Relaxed crystal structures

Cs2LiFeF6 (P-3m1), relaxed in r2SCAN+U:
{"group": "P-3m1", "cell": {"a": 6.245, "c": 5.101}, "sites": [["Cs", "2d", "1/3", "2/3", 0.2256], ["Li", "1a", 0, 0, 0], ["Fe", "1b", 0, 0, 0.5], ["F", "6i", 0.1406, 0.8594, 0.7366]]}

Cs2FeAuF6 (I4/mmm), relaxed in r2SCAN+U:
{"group": "I4/mmm", "cell": {"a": 6.804, "c": 8.131}, "sites": [["Cs", "4d", 0, 0.5, 0.25], ["Au", "2b", 0, 0, 0.5], ["Fe", "2a", 0, 0, 0], ["F", "4e", 0, 0, 0.2489], ["F", "8h", 0.1984, 0.1984, 0]]}

Cs2CuFeF6 (I4/mmm), relaxed in r2SCAN+U:
{"group": "I4/mmm", "cell": {"a": 6.617, "c": 7.818}, "sites": [["Cs", "4d", 0, 0.5, 0.25], ["Cu", "2b", 0, 0, 0.5], ["Fe", "2a", 0, 0, 0], ["F", "4e", 0, 0, 0.2603], ["F", "8h", 0.2057, 0.2057, 0]]}

Cs2AgFeF6 (R-3m), relaxed in r2SCAN+U:
{"group": "R-3m", "cell": {"a": 6.361, "c": 31.295}, "sites": [["Cs", "6c", 0, 0, 0.1274], ["Cs", "6c", 0, 0, 0.2812], ["Ag", "6c", 0, 0, 0.4022], ["Fe", "3a", 0, 0, 0], ["Fe", "3b", 0, 0, 0.5], ["F", "18h", 0.1446, 0.8554, 0.4638], ["F", "18h", 0.1898, 0.8102, 0.6307]]}

Cs5Fe2(N3)F10 (C2/m), relaxed in r2SCAN+U:
{"group": "C2/m", "cell": {"a": 20.675, "b": 6.3, "c": 7.038, "beta": 106.46}, "sites": [["Cs", "2b", 0, 0.5, 0], ["Cs", "4i", 0.6184, 0, 0.6405], ["Cs", "4i", 0.2491, 0, 0.7603], ["Fe", "4i", 0.1448, 0, 0.1786], ["N", "2a", 0, 0, 0], ["N", "4i", 0.0358, 0, 0.1624], ["F", "4i", 0.2385, 0, 0.1852], ["F", "8j", 0.1577, 0.2149, 0.3804], ["F", "8j", 0.1228, 0.2211, -0.0215]]}

CsAg2FeF6 (F-43m), relaxed in r2SCAN+U:
{"group": "F-43m", "cell": {"a": 8.643}, "sites": [["Cs", "4c", 0.25, 0.25, 0.25], ["Ag", "4d", 0.75, 0.75, 0.75], ["Ag", "4b", 0.5, 0.5, 0.5], ["Fe", "4a", 0, 0, 0], ["F", "24f", 0.2244, 0, 0]]}

Cs2AgFeF6 (Fm-3m), relaxed in HSE06:
{"group": "Fm-3m", "cell": {"a": 8.943}, "sites": [["Cs", "8c", 0.25, 0.25, 0.25], ["Ag", "4b", 0.5, 0.5, 0.5], ["Fe", "4a", 0, 0, 0], ["F", "24e", 0.2182, 0, 0]]}
